Relaxed structures: amorphous Ga18Te50S32

A learned potential made each cell by melting and quenching, and DFT then relaxed it at 0 K.

A cell of the glass, with its volume free (18 Ga, 32 S and 50 Te atoms), relaxed in r2SCAN+rVV10:
100
Lattice="14.5767 0 0 0 14.5767 0 0 0 14.5767" pbc="T T T"
Ga 13.199 5.545 0.298
S 0.61 4.451 0.409
Te 7.447 0.868 0.457
Te 0.516 9.61 0.543
S 5.347 12.699 0.521
Te 12.142 13.872 0.78
Te 6.986 7.154 1.042
S 4.233 4.746 1.194
Ga 2.228 5.793 1.164
Te 8.827 4.992 1.295
Te 10.211 10.068 1.458
Te 4.528 8.982 1.577
Te 3.376 12.177 1.767
Te 0.706 1.933 2.035
S 12.466 6.68 2.077
Te 12.445 2.065 2.202
Ga 14.278 7.935 2.393
Te 9.314 12.581 2.519
Te 9.033 1.39 2.649
Te 6.623 12.213 2.609
Te 13.049 11.201 2.837
S 1.539 6.768 3.17
Te 7.394 8.865 3.375
Te 3.537 14.419 3.579
Te 7.904 3.745 3.679
Ga 3.146 8.328 3.827
Te 0.873 14.555 4.084
S 13.415 9.14 4.214
Te 3.933 3.439 4.427
S 2.395 10.38 4.373
S 12.098 14.277 4.626
Ga 12.403 12.148 5.175
Te 10.216 6.657 5.37
Te 7.408 6.94 5.416
Te 1.498 4.053 5.548
S 4.174 7.328 5.575
Ga 0.639 9.788 5.585
S 7.006 12.525 5.804
S 10.64 11.012 5.932
Te 11.447 4.008 5.978
S 14.447 11.901 6.346
Ga 2.382 6.328 6.536
Ga 11.574 0.348 6.703
S 9.386 1.065 6.668
S 13.067 2.092 6.713
Te 5.327 2.782 6.765
S 0.64 7.934 6.958
Te 5.964 10.893 7.436
Te 11.388 8.036 7.467
Te 8.087 13.831 7.568
Te 8.267 9.329 7.736
Ga 10.146 12.036 7.862
Te 6.607 5.301 8.205
S 14.055 5.099 8.349
Ga 3.38 3.326 8.501
S 2.535 10.49 8.485
Ga 13.644 11.985 8.491
S 11.81 13.485 8.54
S 1.609 1.898 8.681
Ga 14.034 2.879 8.662
Te 10.733 4.008 8.717
S 3.113 5.614 8.653
Ga 0.804 9.071 9.046
S 4.054 13.792 9.116
Te 8.087 3.34 9.414
S 13.313 10.001 9.435
S 9.326 10.704 9.489
Te 4.727 8.857 9.576
Ga 1.075 5.69 9.834
Te 10.807 6.611 9.859
Ga 2.577 12.282 9.893
S 0.429 13.314 9.868
Te 7.271 7.541 10.224
S 4.632 2.812 10.433
S 13.311 1.913 10.566
S 1.162 7.718 10.765
Ga 4.05 0.58 10.886
Ga 0.935 2.039 10.954
Te 7.05 13.139 11.123
Te 9.374 0.601 11.178
S 1.273 4.236 11.621
Te 5.3 10.396 11.841
Ga 3.502 4 12.149
S 4.14 6.165 12.091
Te 14.268 12.425 12.094
S 2.241 0.759 12.268
Te 2.718 11.398 12.351
S 5.596 14.439 12.445
Te 6.507 5.892 12.524
Te 9.787 5.462 12.743
Te 8.07 2.398 12.817
Te 9.331 12.257 12.781
S 13.366 6.66 12.891
Te 11.283 7.814 12.851
Te 8.236 9.858 13.938
Te 11.873 11.219 13.95
Te 0.048 14.458 14.13
Te 2.603 8.04 14.235
Te 3.7 2.763 14.413
Te 11.524 3.51 14.5

A cell of the glass, with its volume free (18 Ga, 32 S and 50 Te atoms), relaxed in r2SCAN+rVV10:
100
Lattice="14.4006 0 0 0 14.4006 0 0 0 14.4006" pbc="T T T"
S 13.605 9.081 0.146
S 8.618 3.495 0.565
Te 5.888 11.615 0.588
S 5.615 5.846 0.653
S 2.041 11.608 0.668
Ga 3.508 4.812 0.772
Ga 4.903 1.476 1.079
Te 9.639 7.371 1.097
Te 12.465 12.749 1.188
Te 0.278 7.267 1.293
Ga 14.363 10.864 1.318
Ga 1.873 13.791 1.385
Ga 7.012 4.374 1.839
Te 13.566 2.738 1.943
Te 9.23 9.925 1.931
S 4.084 14.003 2.17
S 5.813 2.646 2.82
Te 11.605 4.567 2.831
S 2.721 5.116 2.847
Te 4.144 9.143 2.954
Te 8.216 13.274 2.992
S 0.251 13.939 2.984
Te 9.92 1.132 3.229
S 0.185 10.32 3.522
S 7.966 5.441 3.597
Ga 3.869 3.479 3.918
S 2.346 1.844 4.204
Te 5.87 6.413 4.333
Ga 3.792 0.132 4.488
Ga 0.823 12.31 4.453
Te 2.478 7.624 4.646
Te 12.041 10.703 4.602
Te 5.614 10.495 4.8
Te 11.863 0.247 4.942
Te 11.741 7.962 4.943
Te 7.876 8.814 5.106
S 3.062 12.446 5.16
Te 11.489 4.187 5.591
S 5.634 0.644 5.719
Te 8.019 12.958 5.813
Te 8.687 2.663 5.856
Te 5.179 4.3 6.023
S 1.83 9.416 6.104
Te 14.306 4.796 6.25
Te 9.696 10.732 6.289
S 0.014 12.719 6.534
Te 0.787 2.18 6.674
Te 13.5 7.888 7.227
Te 10.3 0.509 7.338
Ga 2.124 12.771 7.337
Te 8.151 6.308 7.565
Te 2.53 5.698 7.655
Ga 5.027 0.03 7.83
S 4.94 8.24 7.801
Ga 2.896 9.121 8.068
S 5.472 12.172 8.229
S 2.841 0.26 8.31
Te 8.231 3.626 8.501
Te 12.241 12.97 8.573
Te 11.232 2.825 8.95
S 2.276 11.117 9.022
Te 13.902 1.661 9.184
Te 4.183 4.093 9.208
Te 11.791 6.776 9.22
Te 7.796 12.682 9.34
Te 1.407 7.44 9.523
Te 6.78 0.878 9.66
S 7.961 7.384 9.708
Ga 5.786 8.108 9.848
Ga 4.212 11.752 10.138
Te 0.106 4.157 10.359
Te 9.702 10.168 10.458
Te 12.215 8.964 10.802
Te 10.53 12.813 10.788
S 5.757 10.168 10.919
Te 2.57 3.463 11.417
S 4.766 6.963 11.664
S 6.524 3.829 11.754
Te 10.309 5.305 11.933
S 3.628 12.994 11.88
S 14.285 11.943 12.011
S 12.543 0.646 12.122
S 9.283 1.365 12.187
S 2.409 9.359 12.474
Ga 4.607 9.126 12.621
Ga 2.025 11.589 12.663
Ga 6.331 5.753 12.85
Te 8.573 7.302 12.856
Ga 7.572 2.485 13.246
Ga 13.856 13.642 13.382
Te 1.708 5.994 13.56
S 6.137 0.701 13.691
Te 11.149 1.817 13.678
Te 13.83 3.705 13.707
Te 7.99 13.231 13.932
Te 12.257 6.025 13.957
S 1.07 0.646 14.111
Te 10.495 11.184 14.142
S 3.456 2.744 14.347
S 6.086 9.298 14.359

A cell of the glass, with its volume free (18 Ga, 32 S and 50 Te atoms), relaxed in r2SCAN+rVV10:
100
Lattice="14.3117 0 0 0 14.3117 0 0 0 14.3117" pbc="T T T"
S 13.005 1.498 0.022
S 9.481 2.106 0.139
Te 5.73 2.251 0.147
S 1.936 7.452 0.065
Te 12.775 9.343 0.063
Te 10.492 7.692 0.643
Te 6.352 11.321 0.615
Ga 7.849 3.633 0.837
Te 10.01 12.079 0.985
S 1.558 3.934 1.162
Te 2.433 11.704 1.207
Te 0.011 7.443 1.567
S 11.86 4.479 1.764
Te 7.735 8.503 1.875
Te 12.549 12.008 1.912
Te 4.149 2.296 2.302
S 7.322 0.017 2.703
Te 0.055 1.111 2.74
Te 4.748 5.847 2.758
S 10.632 1.128 2.963
S 8.235 3.851 3.049
Te 5.093 8.566 3.099
Ga 10.467 3.512 3.211
Te 8.71 10.792 3.305
Te 11.301 7.206 3.372
Te 1.026 9.403 3.695
Te 4.529 11.989 3.771
Te 5.462 0.367 4.106
Te 12.273 14.008 4.111
Ga 8.875 0.435 4.354
Te 1.974 6.348 4.477
Te 11.006 9.687 4.58
Te 1.903 0.744 4.903
Te 8.257 6.306 5.032
Te 13.662 3.685 5.204
Te 5.792 4.806 5.214
S 9.789 12.843 5.166
S 11.062 4.17 5.339
Te 2.026 11.769 5.464
Te 2.292 3.498 5.582
S 8.117 1.906 5.867
Te 6.821 10.21 5.99
Te 13.626 9.087 6.407
Te 0.038 6.117 6.567
Ga 10.052 2.601 6.765
Te 4.178 6.436 6.846
Te 13.608 11.924 6.841
Te 8.254 8.027 7.142
S 11.461 0.961 7.289
Te 7.733 12.532 7.28
S 4.303 0.233 7.483
Ga 13.252 2.247 7.467
Te 3.435 10.438 7.508
Te 0.959 0.686 7.821
S 6 3.34 8.21
Te 10.214 10.523 8.369
Te 11.775 7.997 8.553
S 9.704 3.964 8.683
Ga 4.092 12.708 8.784
S 8.349 0.526 9.089
Ga 4.512 1.797 9.104
S 13.187 3.905 9.136
Te 5.812 5.945 9.166
Ga 7.885 2.693 9.317
S 2.718 3.476 9.338
Te 5.653 8.826 9.281
S 6.272 12.102 9.43
Te 13.914 11.897 9.805
Te 1.923 7.274 9.929
S 0.116 0.953 10.309
Ga 0.724 3.14 10.426
Ga 11.277 3.253 10.358
Te 11.154 11.961 10.438
Ga 3.517 5.294 10.476
S 2.668 12.43 10.544
Ga 6.856 14.06 10.602
S 8.844 6.81 10.749
S 5.02 0.975 11.087
S 11.107 1.219 11.208
Te 12.642 8.245 11.191
Te 3.75 8.949 11.368
S 7.718 3.185 11.576
Ga 1.564 14.057 11.671
Te 9.927 8.604 11.918
Ga 8.965 5.052 12.209
Ga 9.116 1.363 12.259
S 0.331 4.294 12.35
S 11.236 4.631 12.303
S 14.144 12.538 12.441
Te 6.645 10.004 12.506
S 7.99 13.751 12.527
S 4.043 4.956 12.652
Te 5.529 7.372 12.954
S 2.326 1.136 13.231
Te 1.168 10.666 13.276
Ga 2.046 5.242 13.708
Ga 0.661 2.514 13.898
S 7.997 5.68 14.145
Ga 11.485 3.204 14.212
Te 4.426 13.152 14.211

A cell of the glass, with its volume free (18 Ga, 32 S and 50 Te atoms), relaxed in r2SCAN+rVV10:
100
Lattice="14.4521 0 0 0 14.4521 0 0 0 14.4521" pbc="T T T"
S 12.656 8.689 0.035
Te 6.59 1.465 0.146
Te 3.394 7.995 0.202
S 11.822 0.303 0.911
S 2.917 1.044 0.861
Ga 11.104 10.141 0.946
Te 6.04 4.472 1.087
Ga 8.343 8.025 1.06
Te 5.168 12.328 1.203
Ga 13.446 13.189 1.33
S 8.597 12.989 1.58
S 2.925 11.791 1.787
Te 1.446 5.494 2.378
S 9.663 9.244 2.418
S 12.093 11.621 2.387
Ga 10.623 13.492 2.41
Ga 2.364 13.902 2.435
S 9.145 2.473 2.578
Te 4.602 8.671 2.553
Te 6.657 6.755 2.681
Te 12.444 5.555 2.938
Te 13.031 2.688 2.96
S 5.385 3.182 2.994
S 0.207 14.066 3.029
Te 0.735 9.649 3.34
Te 6.071 13.741 3.509
S 10.171 5.832 3.695
Ga 7.417 2.754 3.958
Te 2.275 3.482 4.105
Te 12.782 8.627 4.107
Ga 10.639 1.912 4.168
S 11.011 14.163 4.522
Te 3.667 0.054 4.618
Te 9.38 11.043 4.926
Te 6.43 10.664 5.113
Te 0.452 11.826 5.32
Te 14.297 3.047 5.444
Te 13.623 6.189 5.387
S 7.53 4.631 5.45
S 7.243 1.165 5.584
Ga 9.849 4.788 5.723
S 10.865 2.862 6.189
Te 3.41 6.454 6.231
Te 3.664 10.597 6.328
Te 6.782 8.209 6.465
Te 9.546 8.514 6.511
Ga 6.97 2.966 6.903
Te 9.366 13.072 6.871
Te 1.203 14.316 7.088
S 10.132 6.059 7.612
Te 0.114 10.136 7.644
Te 12.203 11.706 7.627
S 4.854 2.868 7.889
Te 4.612 12.624 8.105
Ga 3.527 4.776 8.244
Te 3.65 8.406 8.265
Te 13.343 0.564 8.434
S 1.591 3.541 8.41
Te 7.864 11.511 8.65
S 8.289 2.779 8.778
Te 0.128 5.425 8.784
S 6.728 6.189 8.898
Ga 8.648 5.1 9.122
Te 10.735 10.318 9.55
Te 2.268 13.003 9.559
Ga 6.202 2.324 9.748
Te 12.522 4.175 9.969
S 3.494 6.152 10.104
S 5.847 0.121 10.206
Te 12.601 8.243 10.197
S 9.889 14.224 10.344
Ga 7.787 13.422 10.474
Ga 5.607 5.63 10.747
Te 5.028 9.986 10.932
Te 13.754 13.754 10.862
S 8.48 8.835 10.989
Te 0.371 9.643 11.043
S 9.491 5.11 11.202
S 5.632 3.505 11.556
Te 2.652 2.06 11.724
Te 3.017 11.476 12.092
Ga 8.608 6.903 12.242
Te 0.108 1.443 12.508
S 7.375 12.384 12.521
Te 10.428 0.485 12.605
Te 12.539 5.471 12.572
Te 8.24 2.396 12.663
Ga 8.415 10.266 12.701
Te 0.899 6.01 12.797
S 6.352 6.513 12.759
Ga 5.418 8.592 13.118
S 10.467 11.116 13.383
Te 4.188 0.165 13.5
S 14.275 12.288 13.857
Ga 9.167 12.992 13.879
S 9.734 6.927 14.18
Te 0.233 9.924 14.228
Te 12.073 3.445 14.266
Te 1.791 3.993 14.362
S 7.048 9.628 14.428

A cell of the glass, with its volume free (18 Ga, 32 S and 50 Te atoms), relaxed in r2SCAN+rVV10:
100
Lattice="14.4627 0 0 0 14.4627 0 0 0 14.4627" pbc="T T T"
Te 10.101 5.269 0.109
Te 11.67 9.703 0.279
Ga 6.641 7.347 0.5
S 4.346 11.167 0.528
Te 1.72 5.677 0.652
S 4.455 7.759 1.093
Te 4.017 3.019 1.319
Te 4.245 0.2 1.442
Te 10.213 12.096 1.429
Te 0.792 12.142 1.51
Te 12.739 0.683 1.789
S 9.292 3.702 1.794
Te 13.179 3.374 2.109
Te 11.373 7.721 2.321
Ga 4.367 9.761 2.299
Te 1.037 0.274 2.37
S 7.734 7.077 2.543
Te 9.133 0.189 2.769
Ga 7.665 4.788 2.864
Te 14.032 8.365 2.958
S 5.727 3.496 3.151
Te 6.259 13.958 3.166
Te 0.835 5.907 3.275
Te 13.337 11.534 3.398
S 2.422 9.364 3.525
S 5.965 10.16 3.808
S 9.114 11.177 4.178
Ga 6.433 8.029 4.298
Te 11.072 3.161 4.673
S 4.632 6.844 4.927
Te 2.969 11.168 5.004
Ga 9.406 13.234 5.015
Ga 5.369 4.756 5.091
S 7.725 4.552 5.197
Te 11.435 5.922 5.176
Te 0.658 2.427 5.527
Te 3.38 1.553 5.638
S 11.663 9.198 5.623
Te 0.417 11.938 5.749
Te 6.731 1.205 5.77
Ga 9.527 9.816 5.883
S 7.936 8.139 6.111
S 11.49 13.362 6.128
Ga 9.024 6.113 6.248
S 7.707 13.596 6.506
S 4.302 3.508 6.677
Te 0.304 7.995 6.845
S 10.706 2.566 7.047
Te 0.899 4.493 7.294
Te 4.597 12.83 7.5
Ga 11.69 0.65 7.716
Ga 12.587 9.157 7.667
S 9.098 10.883 7.926
Ga 10.898 12.26 8.1
Te 2.473 9.001 8.21
Te 4.003 6.677 8.271
Te 7.479 1.958 8.465
S 8.984 5.515 8.47
Te 5.481 10.459 8.534
Te 1.949 13.146 8.509
S 12.821 11.207 8.74
S 13.657 0.55 8.822
Te 6.815 4.639 8.848
S 11.11 7.829 8.838
Te 12.506 4.294 8.932
S 10.405 14.061 9.447
Te 1.835 3.189 9.612
Ga 9.398 9.219 9.573
Te 5.252 0.664 9.81
S 7.475 8.177 10.029
Te 10.456 3.339 10.611
Te 3.106 5.491 10.571
S 13.687 5.603 10.581
Te 2.21 11.474 10.643
Ga 12.452 14.404 10.649
Ga 12.29 7.351 10.792
Ga 12.408 10.863 11.032
Te 6.452 11.829 11.016
S 13.724 9.048 11.269
S 10.089 10.523 11.336
Ga 6.499 9.279 11.759
S 4.397 8.504 11.891
Te 5.306 2.481 11.967
Te 3.84 13.245 12.011
S 12.984 12.737 12.105
S 10.541 6.916 12.18
Te 11.933 1.897 12.419
Te 1.259 0.117 12.566
Te 8.107 4.713 12.678
Ga 9.905 8.884 13.013
Te 7.644 1.635 13.215
Te 2.351 2.553 13.183
Te 0.322 7.541 13.483
Te 9.851 13.343 13.48
Te 7.096 13.207 13.682
S 7.697 9.088 13.793
Te 14.096 3.909 13.9
Ga 3.738 9.282 13.868
S 6.218 5.32 14.083
S 1.476 9.532 14.096

A cell of the glass, with its volume free (18 Ga, 32 S and 50 Te atoms), relaxed in r2SCAN+rVV10:
100
Lattice="14.453 0 0 0 14.453 0 0 0 14.453" pbc="T T T"
Te 6.998 10.939 0.072
S 3.169 4.37 0.243
Te 11.753 8.653 0.702
Te 0.663 11.615 0.683
Ga 7.408 2.026 0.828
Ga 13.037 4.941 0.834
Ga 11.029 2.174 1.046
Ga 0.141 1.539 1.076
Te 5.772 5.979 1.329
Te 14.372 9.053 1.703
S 12.649 0.763 1.907
Te 7.91 7.688 1.872
S 5.504 1.844 2.002
S 11.324 4.214 2.048
S 9.19 1.478 2.132
Te 9.954 12.974 2.068
Ga 2.059 4.471 2.163
S 0.055 5.711 2.467
Te 7.227 12.779 2.524
Te 3.782 7.503 2.637
Te 10.369 10.168 2.666
S 1.341 2.396 2.94
Te 4.057 11.4 2.982
Te 3.188 14.01 3.269
S 3.273 5.464 3.818
Ga 6.481 2.054 4.013
Te 9.939 6.479 4.001
Te 13.877 3.762 4.203
Te 0.648 13.406 4.338
Te 12.883 9.581 4.449
S 7.541 0.009 4.489
S 7.99 3.641 4.541
Te 11.512 14.321 4.675
Te 6.088 10.692 4.833
S 6.123 6.661 5.364
S 4.779 2.826 5.48
Te 11.96 5.544 5.825
Te 0.998 8.959 5.752
Ga 6.46 4.49 5.949
Te 2.25 11.486 5.894
Te 13.429 1.305 6.127
Te 8.896 7.995 6.068
Te 1.4 4.839 6.198
Te 11.072 9.797 6.63
Ga 6.968 13.713 6.573
Te 10.87 3.105 6.716
S 4.749 13.681 6.95
Te 4.668 9.938 7.145
Ga 5.05 7.306 7.211
S 8.646 12.309 7.169
Ga 5.114 1.424 7.253
Te 10.488 13.855 7.319
S 7.434 1.378 7.563
S 3.362 6.013 8.056
Te 13.468 12.042 8.067
S 6.814 4.573 8.247
Te 0.48 3.655 8.525
Te 1.632 12.619 8.482
Te 13.687 9.032 8.576
S 3.757 2.333 8.846
Ga 4.709 4.462 9.139
Te 10.715 3.86 9.386
Te 6.669 7.259 9.385
Te 13.045 5.341 9.599
Te 1.863 9.094 9.606
Ga 7.627 0.847 9.765
Te 9.809 8.534 10.388
S 5.84 14.073 10.353
S 9.585 14.412 10.483
Te 9.148 11.31 10.588
Ga 3.761 1.147 10.848
Te 5.281 9.322 10.773
S 7.9 2.807 10.993
S 13.49 0.177 11.144
Te 12.465 8.893 11.167
S 2.638 13.65 11.167
S 4.772 4.965 11.344
Te 13.185 12.242 11.334
S 1.692 2.495 11.441
Te 1.258 6.152 11.689
Ga 1.008 0.446 12.231
Te 1.279 10.15 12.176
Ga 9.235 1.35 12.28
Ga 6.116 3.438 12.315
Ga 5.966 14.28 12.618
S 4.676 1.711 12.901
Ga 1.586 4.007 13.141
S 11.043 2.279 13.204
Te 5.18 7.915 13.21
Te 10.178 5.3 13.287
Te 9.517 11.574 13.271
Te 4.779 12.071 13.329
S 12.457 6.217 13.476
Te 2.338 7.781 13.608
Te 8.941 7.801 13.608
S 7.861 0.256 13.782
S 14.06 3.246 14.085
S 7.369 4.043 14.133
Te 12.73 12.489 14.092
S 1.516 0.149 14.421
